Relaxed structures from a DFT study of these cases:
- W on Ga's site with added H near the interface of amorphous SiO2 on amorphous InGaZnO4
- W on Ga's site near the interface of amorphous SiO2 on amorphous InGaZnO4

They can include metastable forms and reference structures, such as a clean host or a free molecule. Learned potentials proposed many of the starting structures, and made any amorphous part.

A periodic cell (Ga19HIn20O150Si35WZn20, charge +1, net moment 1 μB), relaxed in r2SCAN:
246
Lattice="11 0 0 0 11 0 0 0 26.3236" pbc="T T T"
O 6.852 4.563 0.006
O 4.729 10.3 0.045
Si 9.308 10.083 0.11
O 7.615 9.974 0.166
O 6.701 1.902 0.401
O 9.763 0.549 0.464
Zn 8.823 2.139 0.546
Zn 0.436 5.81 0.517
O 1.531 7.492 0.499
O 4.621 3.76 0.577
Ga 6.262 0.157 0.708
O 2.142 2.489 0.709
O 2.087 10.41 0.798
In 5.367 5.817 0.939
O 9.538 6.04 0.987
O 6.581 7.51 1.156
O 9.978 9.037 1.189
Zn 3.014 3.859 1.932
In 8.57 7.579 1.861
Ga 0.921 8.748 1.869
O 9.054 3.257 2.113
O 1.078 4.734 2.12
In 1.909 0.998 2.18
O 6.045 10.785 2.478
O 4.256 5.424 2.696
Zn 4.614 9.36 2.683
Ga 10.699 3.617 2.786
O 2.709 8.452 2.831
O 0.006 7.499 3.105
O 0.74 10.267 3.115
O 5.992 2.871 3.156
O 0.47 2.046 3.316
Zn 7.846 2.474 3.347
O 3.512 10.92 3.338
O 3.157 2.534 3.429
Zn 0.889 5.905 3.74
O 8.122 8.518 3.677
Ga 5.52 4.529 3.786
Zn 3.64 7.001 3.786
Zn 7.42 10.292 3.818
O 6.982 5.66 3.884
In 5.043 1.208 3.98
Ga 2.238 9.831 4.147
O 8.552 0.851 4.158
O 5.109 8.235 4.292
O 10.389 4.569 4.428
In 10.632 0.598 4.576
In 9.923 8.143 4.749
Zn 6.812 7.401 4.883
O 2.337 6.184 5.007
Ga 2.569 2.184 5.151
In 8.412 4.916 5.252
O 6.215 10.921 5.272
O 1.741 0.549 5.397
O 4.739 4.632 5.463
O 7.264 3.19 5.572
O 2.579 8.989 5.72
O 10.511 9.828 5.689
O 4.278 1.897 5.914
O 8.624 6.904 5.871
Zn 5.086 9.349 5.952
Zn 10.901 3.61 6.137
O 10.085 1.859 6.242
In 7.884 1.264 6.278
O 1.855 3.509 6.276
Ga 3.117 4.946 6.31
O 0.058 7.043 6.322
Ga 1.866 7.516 6.544
Ga 5.622 3.506 6.712
O 6.293 7.98 6.932
O 9.547 4.739 7.218
In 2.063 10.495 7.254
O 2.729 6.239 7.538
Zn 10.056 10.028 7.538
O 4.283 10.153 7.545
O 8.175 10.61 7.518
O 6.166 1.847 7.628
Ga 4.549 0.978 7.665
O 6.567 4.853 7.707
W 9.915 6.547 7.752
O 3.988 3.893 7.895
Ga 7.526 8.943 7.872
Zn 10.399 1.707 8.231
H 8.248 6.385 8.186
O 9.323 8.29 8.227
O 1.622 8.617 8.215
O 2.805 1.26 8.272
O 0.379 0.05 8.425
Zn 5.886 6.63 8.419
O 8.531 2.243 8.46
Ga 2.396 3.033 8.494
Ga 7.922 3.998 8.655
O 0.572 3.236 8.851
O 0.143 6.278 8.99
Ga 6.896 1.442 9.42
O 4.44 7.611 9.427
In 2.379 6.988 9.459
O 6.899 9.067 9.6
O 5.114 0.674 9.696
In 4.801 9.588 9.733
Zn 4.884 4.112 9.774
Zn 0.964 9.653 9.925
O 6.649 3.271 9.968
O 8.991 4.834 9.958
O 3.188 3.048 10.273
Ga 10.613 3.932 10.28
O 6.351 6.113 10.433
O 3.575 5.583 10.587
O 2.879 10.092 10.732
O 10.332 10.29 10.775
O 7.751 0.718 10.906
In 3.22 1.111 10.916
In 8.383 9.628 10.924
O 1.408 8.008 11.07
Ga 7.971 5.81 11.242
O 9.839 2.536 11.253
Ga 4.862 6.74 11.339
O 0.631 4.921 11.44
Zn 2.539 4.298 11.565
O 8.986 7.288 11.647
Ga 10.581 0.888 11.685
In 7.787 2.7 11.845
O 1.306 1.468 11.902
O 4.809 8.514 12.021
In 0.1 6.936 12.245
O 5.728 2.495 12.361
O 7.601 4.66 12.623
In 2.729 8.962 12.699
O 7.598 9.45 12.838
O 3.644 1.017 13.015
O 4.601 5.773 13.106
O 9.934 0.079 13.3
Zn 0.474 4.134 13.297
O 2.216 6.99 13.411
Si 5.119 1.517 13.536
O 2.434 4.34 13.501
Ga 5.765 9.204 13.541
Zn 8.508 7.87 13.565
O 10.414 8.418 13.626
O 5.96 0.121 13.672
Zn 7.915 0.217 13.653
O 10.307 5.613 13.701
O 1.345 10.215 13.809
O 8.248 2.107 13.939
In 5.937 4.205 13.921
Si 3.154 5.768 13.934
In 1.785 1.37 13.99
O 10.912 2.556 14.113
Si 10.768 9.906 14.1
O 6.617 7.753 14.411
O 4.062 9.24 14.501
O 5.098 2.505 14.787
Si 9.488 2.547 14.913
Si 9.754 5.51 15.216
O 8.635 6.682 15.41
O 9.142 4.038 15.452
O 3.446 5.763 15.523
O 6.375 5.286 15.551
Si 6.974 6.736 15.639
O 10.266 10.051 15.639
O 2.123 1.944 15.869
Si 4.037 9.684 16.087
O 9.675 1.561 16.175
O 0.023 5.716 16.169
O 5.341 10.611 16.284
O 2.712 10.493 16.516
O 7.849 10.779 16.492
Si 9.447 0.03 16.639
O 4.37 3.769 17.031
Si 3.586 5.16 17.032
Si 2.458 1.004 17.118
O 6.641 7.405 17.064
O 4.212 8.444 17.088
Si 6.466 0.212 17.256
O 6.286 1.814 17.382
O 2.084 4.973 17.629
Si 0.569 5.531 17.667
Si 4.937 2.562 17.918
Si 5.252 7.51 17.903
O 3.764 1.445 17.98
O 4.453 6.118 18.016
O 9.929 10.769 18.145
O 1.238 0.993 18.173
O 0.543 7.017 18.31
O 10.578 4.549 18.491
O 6.408 10.575 18.743
Si 10.907 0.728 19.023
O 10.041 2.073 19.274
O 5.721 8.108 19.339
O 5.324 3.125 19.394
O 2.574 8.113 19.636
Si 10.318 3.579 19.76
Si 1.124 7.396 19.756
Si 5.835 9.634 19.919
O 0.292 0.043 20.423
O 3.099 4.04 20.411
O 4.308 9.978 20.358
O 0.132 8.414 20.524
O 1.295 6.033 20.596
O 0.637 3.507 20.679
Si 4.679 3.874 20.656
O 9.088 4.129 20.683
O 5.248 5.38 20.871
Si 3.302 8.838 20.898
Si 1.75 4.574 21.093
Si 0.583 9.752 21.334
O 6.709 9.802 21.26
O 2.147 9.592 21.74
O 4.027 7.671 21.775
O 4.927 3.023 22.009
Si 4.998 6.416 22.087
Si 8.794 3.981 22.267
O 6.461 6.974 22.443
O 7.503 3.057 22.523
O 1.911 4.687 22.689
O 10.776 9.886 22.704
Si 6.712 10.383 22.791
O 6.036 0.851 22.873
O 8.881 8.061 22.858
Si 6.073 2.45 22.988
O 10.132 3.421 22.979
O 8.527 5.424 23.022
O 8.284 10.62 23.149
Si 7.841 6.896 23.233
O 4.358 5.562 23.341
Si 9.408 9.501 23.423
O 6.023 9.381 23.833
Si 2.908 5.046 23.892
O 5.748 2.909 24.515
Si 10.543 3.434 24.549
O 2.327 6.33 24.716
O 0.711 2.349 24.805
O 2.954 3.685 24.79
O 7.567 6.936 24.845
O 2.814 9.076 25.048
O 9.709 9.434 25.003
O 2.958 0.907 25.105
O 10.87 4.926 25.146
O 9.102 3.165 25.292
Si 2.221 2.356 25.411
In 8.681 5.26 25.631
In 6.144 8.457 25.62
Si 2.73 7.568 25.683
Si 3.131 10.462 25.872
Si 5.925 3.225 26.09
O 4.279 7.272 26.164

A periodic cell (Ga19HIn20O150Si35WZn20, charge +3, net moment 1 μB), relaxed in r2SCAN:
246
Lattice="11 0 0 0 11 0 0 0 26.3236" pbc="T T T"
Si 9.345 10.079 0.106
O 7.652 9.879 0.26
O 4.706 10.182 0.262
O 6.719 1.812 0.378
Zn 0.554 5.687 0.429
O 1.616 7.406 0.542
O 9.751 0.527 0.561
Zn 8.816 2.126 0.573
O 4.671 3.685 0.578
O 2.145 2.443 0.703
Ga 6.303 0.093 0.775
O 2.042 10.348 0.82
In 5.449 5.688 0.896
O 9.649 5.899 0.882
O 10.126 9.017 1.099
O 6.723 7.338 1.351
In 8.897 7.495 1.798
Ga 0.975 8.78 1.81
Zn 2.995 3.816 1.926
O 1.059 4.675 2.14
In 1.845 0.998 2.195
O 9.005 3.202 2.161
Zn 4.454 9.424 2.504
O 6.062 10.723 2.54
O 4.269 5.393 2.659
Ga 10.646 3.594 2.811
O 2.63 8.449 2.828
O 10.88 7.456 3.086
O 0.708 10.26 3.138
O 5.967 2.734 3.151
O 3.459 10.927 3.32
O 0.442 2.043 3.382
Zn 7.833 2.407 3.418
O 3.14 2.534 3.445
Zn 6.529 7.326 3.485
O 8.175 8.445 3.572
Ga 5.442 4.378 3.745
Zn 0.811 5.874 3.716
Zn 3.541 6.965 3.727
O 6.96 5.476 3.779
Zn 7.446 10.22 3.857
In 5.052 1.094 4.033
O 5.019 8.25 4.138
O 8.551 0.78 4.221
Ga 2.206 9.837 4.176
O 10.276 4.574 4.434
In 10.628 0.545 4.625
In 9.863 8.076 4.801
O 2.278 6.133 4.962
Ga 2.567 2.146 5.156
In 8.281 4.891 5.309
O 6.247 10.817 5.325
O 1.743 0.501 5.417
O 4.72 4.56 5.426
O 7.244 3.103 5.55
O 2.57 8.935 5.7
O 10.475 9.746 5.723
O 4.279 1.832 5.913
O 8.508 6.872 6.042
Zn 5.228 9.191 5.959
Zn 10.881 3.566 6.104
O 10.092 1.808 6.273
O 1.852 3.484 6.277
Ga 3.116 4.928 6.281
O 0.015 6.963 6.339
H 7.606 7.254 6.329
In 7.915 1.204 6.352
Ga 1.835 7.471 6.518
Ga 5.602 3.466 6.712
O 6.415 7.937 7.075
O 9.541 4.697 7.153
In 2.105 10.418 7.274
O 2.877 6.293 7.466
O 4.321 10.076 7.533
O 6.166 1.813 7.633
O 6.63 4.888 7.584
Zn 10.11 9.844 7.607
O 8.267 10.527 7.578
Ga 4.564 0.902 7.669
W 9.982 6.421 7.839
O 4.006 3.874 7.871
Ga 7.51 8.971 8.104
O 2.814 1.222 8.246
O 1.512 8.544 8.165
Zn 10.395 1.642 8.276
O 8.516 2.237 8.448
Ga 2.388 2.998 8.44
Zn 5.764 6.601 8.424
O 9.233 8.049 8.379
O 0.397 10.982 8.405
Ga 7.894 3.988 8.623
O 0.568 3.175 8.829
O 0.336 5.989 8.992
In 2.334 6.966 9.426
O 4.381 7.654 9.446
Ga 6.853 1.484 9.463
O 5.088 0.688 9.7
O 8.993 5.11 9.696
Zn 4.84 4.103 9.809
O 6.896 9.176 9.793
O 6.637 3.336 9.931
In 4.786 9.606 9.854
Zn 0.932 9.703 9.985
O 3.148 3.069 10.229
Ga 10.644 4.122 10.15
O 6.317 6.171 10.377
O 3.56 5.583 10.559
O 2.838 10.137 10.747
O 10.306 10.46 10.746
O 7.738 0.814 10.935
In 3.155 1.154 10.913
O 1.38 8.045 11.035
In 8.4 9.764 11.108
O 9.805 2.72 11.153
Ga 7.954 5.912 11.173
Ga 4.824 6.767 11.332
Zn 2.488 4.311 11.544
O 0.598 4.985 11.456
Ga 10.538 1.064 11.682
O 8.963 7.367 11.651
O 1.272 1.606 11.901
In 7.79 2.744 11.888
O 4.793 8.563 12.011
O 5.707 2.564 12.32
In 0.098 6.997 12.268
O 7.597 4.736 12.534
In 2.708 9.012 12.728
O 3.613 1.087 12.982
O 7.615 9.528 12.996
O 4.57 5.806 13.068
O 9.881 0.175 13.259
Zn 0.412 4.189 13.277
O 2.2 7.03 13.389
Si 5.091 1.58 13.498
O 2.394 4.373 13.476
O 5.914 0.18 13.646
Zn 8.505 7.888 13.603
O 10.405 8.519 13.579
Ga 5.746 9.243 13.565
O 10.289 5.697 13.718
O 1.323 10.318 13.75
Zn 7.859 0.27 13.925
In 5.925 4.263 13.892
Si 3.126 5.792 13.914
In 1.775 1.47 13.993
O 8.209 2.183 13.979
O 10.864 2.613 14.098
Si 10.745 10.013 14.05
O 6.544 7.723 14.355
O 4.037 9.274 14.495
O 5.07 2.568 14.745
Si 9.464 2.629 14.94
Si 9.74 5.591 15.237
O 8.606 6.763 15.402
O 9.126 4.12 15.464
O 6.399 5.288 15.536
O 3.443 5.774 15.493
Si 6.934 6.764 15.616
O 10.269 10.152 15.598
O 2.096 2.015 15.876
Si 4.007 9.711 16.09
O 9.658 1.641 16.197
O -0.001 5.793 16.193
O 5.35 10.586 16.283
O 7.845 10.839 16.415
O 2.696 10.558 16.477
Si 9.45 0.096 16.63
O 4.375 3.782 17.005
Si 3.57 5.16 17.007
O 6.573 7.454 17.018
Si 2.434 1.055 17.112
O 4.137 8.468 17.092
Si 6.464 0.213 17.253
O 6.269 1.811 17.369
O 2.067 4.956 17.59
Si 0.568 5.547 17.677
Si 4.931 2.58 17.906
Si 5.197 7.531 17.884
O 3.747 1.474 17.973
O 4.421 6.129 17.992
O 9.898 10.809 18.137
O 1.209 1.022 18.158
O 0.584 7.018 18.342
O 10.575 4.566 18.498
O 6.451 10.56 18.737
Si 10.893 0.752 19.028
O 10.027 2.093 19.302
O 5.697 8.106 19.317
O 5.332 3.152 19.372
O 2.612 8.092 19.675
Si 10.323 3.601 19.772
Si 1.152 7.394 19.79
Si 5.844 9.622 19.911
O 0.299 0.051 20.413
O 3.114 4.069 20.41
O 4.325 9.991 20.354
O 0.158 8.426 20.533
Si 4.694 3.894 20.639
O 0.65 3.517 20.681
O 9.105 4.165 20.715
O 1.299 6.044 20.657
O 5.272 5.397 20.874
Si 3.333 8.848 20.92
Si 1.764 4.576 21.107
O 6.692 9.717 21.28
Si 0.61 9.768 21.329
O 2.172 9.612 21.749
O 4.075 7.696 21.819
O 4.943 3.025 21.985
Si 5.021 6.414 22.101
Si 8.815 3.946 22.286
O 7.515 3.037 22.534
O 6.489 6.943 22.506
O 1.938 4.649 22.712
O 10.797 9.89 22.701
O 6.028 0.815 22.811
Si 6.711 10.349 22.791
Si 6.077 2.41 22.947
O 8.912 8.03 22.901
O 10.149 3.341 22.968
O 8.557 5.374 23.129
O 8.29 10.605 23.101
O 4.39 5.532 23.346
Si 7.871 6.873 23.281
Si 9.421 9.506 23.394
Si 2.962 4.964 23.897
O 6.065 9.412 23.934
O 5.743 2.819 24.492
Si 10.612 3.311 24.519
O 0.776 2.215 24.763
O 3.012 3.586 24.776
O 2.426 6.21 24.819
O 7.605 6.914 24.91
O 9.701 9.486 24.982
O 10.972 4.798 25.1
O 2.885 8.992 25.107
O 3.041 0.82 25.175
O 9.18 3.059 25.291
Si 2.27 2.271 25.403
In 8.746 5.15 25.536
Si 2.821 7.481 25.736
In 6.233 8.394 25.679
Si 3.147 10.378 25.936
Si 5.95 3.131 26.051
O 4.395 7.234 26.229
O 6.909 4.459 26.264

A periodic cell (Ga19HIn20O150Si35WZn20, charge +2), relaxed in r2SCAN:
246
Lattice="11 0 0 0 11 0 0 0 26.3236" pbc="T T T"
Si 9.348 10.09 0.094
O 7.658 9.916 0.248
O 4.718 10.212 0.226
O 6.735 1.834 0.379
Zn 0.564 5.703 0.422
O 9.784 0.545 0.496
O 1.621 7.422 0.519
Zn 8.832 2.132 0.561
O 4.673 3.686 0.578
O 2.139 2.456 0.697
Ga 6.301 0.114 0.774
O 2.055 10.362 0.811
In 5.441 5.703 0.911
O 9.665 5.907 0.877
O 10.124 9.037 1.095
O 6.723 7.363 1.32
In 8.905 7.502 1.8
Ga 0.975 8.782 1.811
Zn 2.989 3.83 1.928
O 9.023 3.222 2.139
O 1.073 4.693 2.129
In 1.851 1.005 2.193
Zn 4.46 9.431 2.521
O 6.053 10.744 2.537
O 4.236 5.395 2.658
Ga 10.666 3.606 2.799
O 2.632 8.46 2.827
O 10.907 7.483 3.061
O 0.71 10.276 3.131
O 5.973 2.754 3.169
O 3.457 10.941 3.323
O 0.449 2.053 3.38
Zn 7.838 2.416 3.379
O 3.147 2.551 3.452
Zn 6.527 7.357 3.463
O 8.165 8.476 3.561
Ga 5.423 4.397 3.75
O 6.938 5.497 3.734
Zn 0.827 5.9 3.705
Zn 3.545 6.975 3.726
Zn 7.44 10.244 3.857
In 5.048 1.113 4.038
O 5.015 8.263 4.149
O 8.551 0.806 4.21
Ga 2.204 9.846 4.175
O 10.315 4.586 4.434
In 10.625 0.553 4.621
In 9.852 8.095 4.777
O 2.278 6.162 4.988
Ga 2.563 2.161 5.158
In 8.308 4.906 5.216
O 6.25 10.84 5.335
O 1.738 0.517 5.423
O 4.721 4.587 5.444
O 7.247 3.15 5.599
O 2.591 8.96 5.708
O 10.512 9.744 5.726
O 4.272 1.845 5.925
Zn 5.227 9.202 5.957
Zn 10.873 3.563 6.096
O 8.513 6.854 6.058
In 7.897 1.217 6.34
O 10.079 1.813 6.282
O 1.846 3.487 6.303
Ga 3.111 4.931 6.296
H 7.608 7.235 6.335
O 0.026 6.974 6.38
Ga 1.872 7.492 6.52
Ga 5.617 3.497 6.727
O 6.41 7.936 7.064
O 9.526 4.724 7.191
In 2.099 10.443 7.275
O 2.835 6.277 7.5
Zn 10.103 9.864 7.594
O 4.33 10.091 7.551
O 8.266 10.543 7.595
Ga 4.562 0.922 7.665
O 6.168 1.824 7.653
O 6.6 4.898 7.669
W 10.004 6.424 7.817
O 4 3.877 7.887
Ga 7.501 8.978 8.08
O 1.548 8.562 8.177
O 2.813 1.227 8.272
Zn 10.391 1.645 8.269
Zn 5.792 6.606 8.446
O 9.209 8.017 8.375
O 0.388 10.984 8.43
O 8.523 2.248 8.491
Ga 2.379 3.005 8.45
Ga 7.88 3.987 8.663
O 0.553 3.189 8.853
O 0.319 6.097 8.966
In 2.375 7.002 9.447
Ga 6.859 1.472 9.473
O 4.412 7.652 9.456
O 5.087 0.698 9.726
Zn 4.84 4.106 9.796
O 9.003 5.06 9.764
O 6.893 9.159 9.778
In 4.786 9.616 9.826
O 6.633 3.319 9.978
Zn 0.94 9.698 9.98
O 3.144 3.072 10.245
Ga 10.6 4.023 10.215
O 6.335 6.166 10.424
O 3.564 5.597 10.581
O 2.843 10.127 10.759
O 10.314 10.407 10.793
In 3.167 1.149 10.919
O 7.733 0.787 10.954
O 1.384 8.037 11.053
In 8.39 9.732 11.091
O 9.8 2.663 11.241
Ga 7.963 5.88 11.217
O 0.586 4.971 11.437
Ga 4.841 6.761 11.358
Zn 2.485 4.321 11.543
Ga 10.545 1.006 11.719
O 8.97 7.346 11.677
O 1.274 1.576 11.921
In 7.769 2.718 11.91
O 4.795 8.551 12.033
In 0.097 6.982 12.274
O 5.698 2.544 12.36
O 7.597 4.708 12.582
In 2.712 9.002 12.728
O 3.614 1.055 13.003
O 7.613 9.508 12.992
O 4.569 5.791 13.096
O 9.895 0.145 13.312
Zn 0.408 4.156 13.261
O 2.196 7.019 13.407
Si 5.085 1.554 13.53
O 2.386 4.363 13.48
Zn 8.508 7.877 13.613
O 10.413 8.484 13.622
Ga 5.748 9.226 13.574
O 5.92 0.161 13.678
O 10.29 5.663 13.719
O 1.331 10.289 13.786
Zn 7.87 0.249 13.903
In 5.911 4.24 13.913
Si 3.119 5.779 13.927
In 1.777 1.446 14.007
O 8.214 2.157 14.005
O 10.876 2.597 14.128
Si 10.757 9.977 14.093
O 6.554 7.713 14.379
O 4.041 9.257 14.512
O 5.058 2.542 14.779
Si 9.471 2.603 14.96
Si 9.747 5.563 15.238
O 8.612 6.731 15.413
O 9.136 4.095 15.489
O 3.432 5.755 15.51
O 6.392 5.271 15.556
Si 6.942 6.742 15.63
O 10.286 10.116 15.643
O 2.105 1.987 15.892
Si 4.014 9.691 16.103
O 9.669 1.614 16.218
O 0.011 5.779 16.188
O 5.352 10.573 16.302
O 7.853 10.815 16.44
O 2.702 10.529 16.508
Si 9.456 0.072 16.654
O 4.367 3.766 17.023
Si 3.57 5.147 17.021
O 6.591 7.429 17.038
Si 2.442 1.031 17.129
O 4.154 8.445 17.101
Si 6.471 0.2 17.263
O 6.275 1.798 17.378
O 2.068 4.951 17.612
Si 0.567 5.542 17.677
Si 4.934 2.563 17.916
Si 5.212 7.511 17.895
O 3.754 1.454 17.991
O 4.429 6.111 18.005
O 1.217 1.003 18.176
O 9.901 10.794 18.165
O 0.578 7.018 18.336
O 10.569 4.563 18.494
O 6.458 10.551 18.748
Si 10.897 0.743 19.043
O 10.033 2.087 19.302
O 5.707 8.093 19.327
O 5.341 3.136 19.38
O 2.613 8.091 19.665
Si 10.323 3.597 19.769
Si 1.154 7.393 19.782
Si 5.852 9.61 19.917
O 0.302 0.054 20.435
O 3.12 4.063 20.401
O 4.331 9.98 20.352
O 0.163 8.427 20.528
Si 4.699 3.883 20.643
O 1.304 6.041 20.643
O 0.655 3.517 20.67
O 9.102 4.159 20.704
O 5.28 5.385 20.87
Si 3.338 8.837 20.915
Si 1.771 4.574 21.099
O 6.702 9.712 21.28
Si 0.617 9.762 21.337
O 2.181 9.603 21.746
O 4.075 7.681 21.806
O 4.94 3.014 21.988
Si 5.029 6.405 22.098
Si 8.813 3.95 22.279
O 7.512 3.041 22.525
O 6.493 6.942 22.489
O 1.945 4.65 22.7
O 10.813 9.874 22.712
O 6.041 0.813 22.803
Si 6.728 10.348 22.79
O 8.913 8.033 22.869
Si 6.079 2.408 22.951
O 10.15 3.345 22.954
O 8.561 5.381 23.101
O 8.31 10.612 23.08
O 4.396 5.523 23.336
Si 7.876 6.877 23.268
Si 9.425 9.497 23.39
Si 2.96 4.979 23.892
O 6.093 9.402 23.924
O 5.743 2.811 24.492
Si 10.614 3.33 24.508
O 0.779 2.233 24.746
O 3.008 3.61 24.779
O 2.42 6.247 24.773
O 7.622 6.922 24.891
O 9.686 9.461 24.975
O 10.98 4.815 25.081
O 2.89 9.015 25.087
O 3.037 0.84 25.158
O 9.181 3.078 25.277
Si 2.267 2.287 25.4
In 8.746 5.165 25.546
Si 2.823 7.502 25.715
In 6.243 8.404 25.69
Si 3.154 10.398 25.924
Si 5.954 3.145 26.051
O 6.9 4.481 26.243
O 4.39 7.236 26.202

A periodic cell (Ga19HIn20O150Si35WZn20, charge +2, net moment 2 μB), relaxed in r2SCAN:
246
Lattice="11 0 0 0 11 0 0 0 26.3236" pbc="T T T"
Si 9.348 10.076 0.097
O 7.657 9.896 0.245
O 4.709 10.197 0.243
O 6.726 1.815 0.368
Zn 0.557 5.687 0.43
O 9.774 0.53 0.511
O 1.612 7.408 0.529
Zn 8.821 2.117 0.57
O 4.668 3.675 0.574
O 2.138 2.443 0.701
Ga 6.301 0.098 0.776
O 2.045 10.352 0.816
In 5.44 5.69 0.91
O 9.658 5.896 0.887
O 10.123 9.02 1.099
O 6.724 7.348 1.334
In 8.903 7.49 1.814
Ga 0.972 8.775 1.816
Zn 2.986 3.817 1.931
O 1.06 4.674 2.131
In 1.851 0.995 2.2
O 9.005 3.2 2.151
Zn 4.461 9.413 2.515
O 6.064 10.72 2.539
O 4.245 5.38 2.657
Ga 10.648 3.59 2.804
O 2.626 8.445 2.827
O 5.966 2.73 3.15
O 10.887 7.46 3.083
O 0.71 10.259 3.138
O 3.462 10.921 3.321
O 0.437 2.037 3.376
Zn 7.832 2.403 3.412
O 3.136 2.529 3.447
Zn 6.529 7.331 3.481
O 8.175 8.446 3.583
Ga 5.436 4.376 3.74
Zn 0.814 5.874 3.712
Zn 3.541 6.959 3.725
O 6.953 5.475 3.757
Zn 7.442 10.217 3.866
In 5.053 1.092 4.037
O 5.014 8.245 4.144
O 8.552 0.779 4.218
Ga 2.207 9.832 4.178
O 10.291 4.571 4.43
In 10.627 0.541 4.627
In 9.865 8.074 4.808
O 2.275 6.135 4.967
Ga 2.567 2.149 5.159
In 8.289 4.888 5.277
O 6.245 10.815 5.335
O 1.743 0.503 5.419
O 4.718 4.558 5.426
O 7.241 3.106 5.562
O 2.585 8.938 5.708
O 10.505 9.739 5.73
O 4.276 1.83 5.921
Zn 5.215 9.185 5.958
Zn 10.879 3.564 6.098
O 8.511 6.862 6.055
In 7.908 1.199 6.349
O 10.089 1.807 6.275
O 1.853 3.483 6.291
Ga 3.117 4.932 6.281
O 0.018 6.955 6.347
H 7.604 7.239 6.328
Ga 1.838 7.471 6.516
Ga 5.608 3.469 6.711
O 6.402 7.93 7.07
O 9.532 4.687 7.163
In 2.103 10.422 7.273
O 2.891 6.3 7.467
O 6.168 1.813 7.645
O 6.616 4.889 7.604
Zn 10.115 9.836 7.608
O 4.323 10.078 7.551
O 8.274 10.524 7.583
Ga 4.566 0.908 7.669
W 9.975 6.413 7.839
O 4.009 3.874 7.875
Ga 7.505 8.966 8.085
O 1.51 8.544 8.172
O 2.818 1.22 8.265
Zn 10.396 1.642 8.27
Ga 2.388 3.001 8.435
Zn 5.745 6.597 8.416
O 9.227 8.039 8.391
O 0.398 10.982 8.409
O 8.519 2.232 8.466
Ga 7.9 3.987 8.612
O 0.57 3.168 8.836
O 0.333 5.97 9
In 2.326 6.956 9.425
Ga 6.862 1.481 9.473
O 4.373 7.654 9.459
O 5.097 0.695 9.721
O 8.985 5.117 9.698
Zn 4.843 4.108 9.795
O 6.888 9.177 9.776
In 4.779 9.611 9.834
O 6.647 3.339 9.941
Zn 0.942 9.7 9.976
Ga 10.654 4.148 10.132
O 3.15 3.075 10.231
O 6.314 6.181 10.382
O 3.558 5.584 10.568
O 2.837 10.139 10.754
O 10.316 10.453 10.75
In 3.16 1.156 10.903
O 7.757 0.819 10.958
O 1.383 8.045 11.044
In 8.409 9.744 11.064
O 9.821 2.744 11.165
Ga 7.952 5.926 11.165
Ga 4.819 6.777 11.326
Zn 2.492 4.31 11.548
O 0.601 4.992 11.46
O 8.97 7.376 11.648
Ga 10.537 1.07 11.659
O 1.272 1.606 11.903
In 7.799 2.782 11.867
O 4.79 8.566 12.021
O 5.722 2.577 12.332
In 0.1 6.999 12.273
O 7.599 4.763 12.542
In 2.706 9.012 12.72
O 3.62 1.103 12.981
O 7.605 9.527 12.954
O 4.564 5.814 13.078
O 9.894 0.186 13.254
Zn 0.395 4.174 13.253
O 2.192 7.035 13.407
Si 5.096 1.593 13.503
O 2.385 4.375 13.481
Zn 8.502 7.902 13.595
O 10.4 8.524 13.585
Ga 5.746 9.256 13.559
O 5.919 0.19 13.655
O 10.287 5.692 13.719
Zn 7.873 0.299 13.781
O 1.325 10.318 13.762
In 5.925 4.275 13.884
Si 3.119 5.793 13.919
In 1.777 1.472 13.985
O 8.216 2.199 13.962
O 10.872 2.619 14.128
Si 10.745 10.019 14.051
O 6.56 7.755 14.376
O 4.038 9.286 14.499
O 5.073 2.58 14.751
Si 9.458 2.628 14.945
Si 9.738 5.586 15.236
O 8.611 6.763 15.41
O 9.119 4.119 15.473
O 6.391 5.305 15.532
O 3.435 5.773 15.501
Si 6.941 6.775 15.623
O 10.262 10.157 15.596
O 2.12 2.01 15.869
Si 4.009 9.714 16.093
O 9.629 1.636 16.203
O 0 5.784 16.192
O 5.345 10.595 16.298
O 2.695 10.55 16.498
O 7.844 10.807 16.477
Si 9.441 0.089 16.637
O 4.379 3.786 17.012
Si 3.57 5.161 17.01
O 6.582 7.449 17.035
Si 2.446 1.057 17.111
O 4.143 8.463 17.088
Si 6.462 0.212 17.271
O 6.278 1.814 17.374
O 2.069 4.953 17.599
Si 0.566 5.538 17.675
Si 4.939 2.581 17.906
Si 5.199 7.531 17.887
O 3.756 1.475 17.977
O 4.419 6.13 17.998
O 9.929 10.8 18.133
O 1.22 1.052 18.157
O 0.574 7.01 18.343
O 10.576 4.551 18.495
O 6.418 10.578 18.763
Si 10.91 0.749 19.024
O 10.029 2.079 19.31
O 5.687 8.11 19.323
O 5.339 3.151 19.375
O 2.601 8.085 19.679
Si 10.324 3.589 19.772
Si 1.142 7.387 19.79
Si 5.828 9.623 19.926
O 0.333 0.043 20.402
O 3.116 4.072 20.404
O 4.308 9.982 20.376
O 0.146 8.419 20.531
Si 4.696 3.888 20.641
O 0.654 3.508 20.676
O 9.105 4.154 20.707
O 1.289 6.037 20.655
O 5.279 5.388 20.877
Si 3.322 8.83 20.932
Si 1.765 4.571 21.105
O 6.683 9.714 21.289
Si 0.604 9.759 21.329
O 4.066 7.675 21.819
O 2.159 9.583 21.768
O 4.938 3.012 21.982
Si 5.023 6.402 22.108
Si 8.81 3.94 22.281
O 7.51 3.027 22.521
O 6.487 6.941 22.503
O 1.941 4.644 22.706
O 10.777 9.901 22.688
O 6.021 0.809 22.818
Si 6.702 10.341 22.803
Si 6.073 2.405 22.95
O 8.909 8.027 22.88
O 10.145 3.336 22.961
O 8.553 5.371 23.105
O 8.28 10.6 23.11
O 4.393 5.516 23.345
Si 7.873 6.868 23.275
Si 9.412 9.498 23.393
Si 2.957 4.967 23.899
O 6.058 9.394 23.934
O 5.742 2.822 24.488
Si 10.608 3.317 24.515
O 0.774 2.222 24.752
O 3.004 3.594 24.779
O 2.418 6.229 24.79
O 7.618 6.911 24.9
O 9.702 9.46 24.976
O 10.972 4.804 25.088
O 2.883 9 25.098
O 3.034 0.826 25.164
O 9.178 3.064 25.287
Si 2.264 2.274 25.404
In 8.743 5.153 25.553
Si 2.817 7.488 25.727
In 6.237 8.39 25.694
Si 3.148 10.385 25.932
Si 5.949 3.134 26.051
O 4.386 7.227 26.216
O 6.901 4.466 26.256
